Relaxed crystal structures

Yb2Ni7 (R-3m), relaxed in r2SCAN:
{"group": "R-3m", "cell": {"a": 4.881, "c": 35.618}, "sites": [["Yb", "6c", 0, 0, 0.3516], ["Yb", "6c", 0, 0, 0.4486], ["Ni", "3a", 0, 0, 0], ["Ni", "6c", 0, 0, 0.1119], ["Ni", "6c", 0, 0, 0.2218], ["Ni", "9d", 0.5, 0, 0.5], ["Ni", "18h", 0.1665, 0.8335, 0.724]]}

Mn2Ni3Ge (R-3m), relaxed in r2SCAN:
{"group": "R-3m", "cell": {"a": 4.826, "c": 11.18}, "sites": [["Mn", "6c", 0, 0, 0.3776], ["Ni", "9d", 0.5, 0, 0.5], ["Ge", "3a", 0, 0, 0]]}

Fe2Ni3Si (R-3m), relaxed in r2SCAN:
{"group": "R-3m", "cell": {"a": 4.701, "c": 10.796}, "sites": [["Fe", "6c", 0, 0, 0.382], ["Ni", "9d", 0.5, 0, 0.5], ["Si", "3a", 0, 0, 0]]}

Mn2Ni4InSn (R-3m), relaxed in r2SCAN:
{"group": "R-3m", "cell": {"a": 4.258, "c": 20.861}, "sites": [["In", "3a", 0, 0, 0], ["Sn", "3b", 0, 0, 0.5], ["Mn", "6c", 0, 0, 0.251], ["Ni", "6c", 0, 0, 0.1259], ["Ni", "6c", 0, 0, 0.376]]}

FeNi (R-3m), relaxed in r2SCAN:
{"group": "R-3m", "cell": {"a": 2.514, "c": 12.294}, "sites": [["Fe", "3a", 0, 0, 0], ["Ni", "3b", 0, 0, 0.5]]}

MnNiSb (R-3m), relaxed in r2SCAN:
{"group": "R-3m", "cell": {"a": 4.176, "c": 20.369}, "sites": [["Mn", "3a", 0, 0, 0], ["Mn", "3b", 0, 0, 0.5], ["Sb", "6c", 0, 0, 0.2456], ["Ni", "6c", 0, 0, 0.3748]]}

MnFeNi4Ga2 (R-3m), relaxed in r2SCAN:
{"group": "R-3m", "cell": {"a": 4.061, "c": 19.855}, "sites": [["Mn", "3a", 0, 0, 0], ["Fe", "3b", 0, 0, 0.5], ["Ga", "6c", 0, 0, 0.2512], ["Ni", "6c", 0, 0, 0.1278], ["Ni", "6c", 0, 0, 0.3772]]}

Mn2Ni4GaSn (R-3m), relaxed in r2SCAN:
{"group": "R-3m", "cell": {"a": 4.159, "c": 20.543}, "sites": [["Ga", "3a", 0, 0, 0], ["Sn", "3b", 0, 0, 0.5], ["Mn", "6c", 0, 0, 0.2516], ["Ni", "6c", 0, 0, 0.1186], ["Ni", "6c", 0, 0, 0.372]]}

Mn2Ni4GaGe (R-3m), relaxed in r2SCAN:
{"group": "R-3m", "cell": {"a": 4.078, "c": 19.972}, "sites": [["Ga", "3a", 0, 0, 0], ["Ge", "3b", 0, 0, 0.5], ["Mn", "6c", 0, 0, 0.2512], ["Ni", "6c", 0, 0, 0.126], ["Ni", "6c", 0, 0, 0.376]]}

Fe2Ni3Pt3 (R-3m), relaxed in r2SCAN:
{"group": "R-3m", "cell": {"a": 5.342, "c": 12.678}, "sites": [["Fe", "3a", 0, 0, 0], ["Fe", "3b", 0, 0, 0.5], ["Ni", "9e", 0.5, 0, 0], ["Pt", "9d", 0.5, 0, 0.5]]}

Mn2Ni4AlSi (R-3m), relaxed in r2SCAN:
{"group": "R-3m", "cell": {"a": 4.042, "c": 19.782}, "sites": [["Al", "3a", 0, 0, 0], ["Si", "3b", 0, 0, 0.5], ["Mn", "6c", 0, 0, 0.2513], ["Ni", "6c", 0, 0, 0.1277], ["Ni", "6c", 0, 0, 0.3786]]}

Mn2Ni4AlGe (R-3m), relaxed in r2SCAN:
{"group": "R-3m", "cell": {"a": 4.077, "c": 19.981}, "sites": [["Al", "3a", 0, 0, 0], ["Ge", "3b", 0, 0, 0.5], ["Mn", "6c", 0, 0, 0.2514], ["Ni", "6c", 0, 0, 0.1255], ["Ni", "6c", 0, 0, 0.3758]]}

Mn2Ni4GaGe (P4/mmm), relaxed in r2SCAN:
{"group": "P4/mmm", "cell": {"a": 3.801, "c": 6.63}, "sites": [["Ga", "1a", 0, 0, 0], ["Ge", "1d", 0.5, 0.5, 0.5], ["Mn", "1b", 0, 0, 0.5], ["Mn", "1c", 0.5, 0.5, 0], ["Ni", "4i", 0, 0.5, 0.2523]]}

Mn2Ni4GaGe (C2/m), relaxed in r2SCAN:
{"group": "C2/m", "cell": {"a": 7.626, "b": 3.81, "c": 7.632, "beta": 120.18}, "sites": [["Ga", "2a", 0, 0, 0], ["Ge", "2d", 0, 0.5, 0.5], ["Mn", "4i", 0.7498, 0, 0.247], ["Ni", "4i", 0.127, 0, 0.377], ["Ni", "4i", 0.3768, 0, 0.1274]]}

Mn2Ni4InSn (P4/mmm), relaxed in r2SCAN:
{"group": "P4/mmm", "cell": {"a": 4.273, "c": 5.979}, "sites": [["In", "1a", 0, 0, 0], ["Sn", "1d", 0.5, 0.5, 0.5], ["Mn", "1b", 0, 0, 0.5], ["Mn", "1c", 0.5, 0.5, 0], ["Ni", "4i", 0, 0.5, 0.2535]]}

Mn2Ni4InSn (P4mm), relaxed in r2SCAN:
{"group": "P4mm", "cell": {"a": 3.039, "c": 11.977}, "sites": [["Mn", "1a", 0, 0, 0.116], ["Mn", "1a", 0, 0, 0.8814], ["In", "1a", 0, 0, 0.3638], ["Sn", "1a", 0, 0, 0.636], ["Ni", "1b", 0.5, 0.5, -0.0023], ["Ni", "1b", 0.5, 0.5, 0.2274], ["Ni", "1b", 0.5, 0.5, 0.507], ["Ni", "1b", 0.5, 0.5, 0.7658]]}
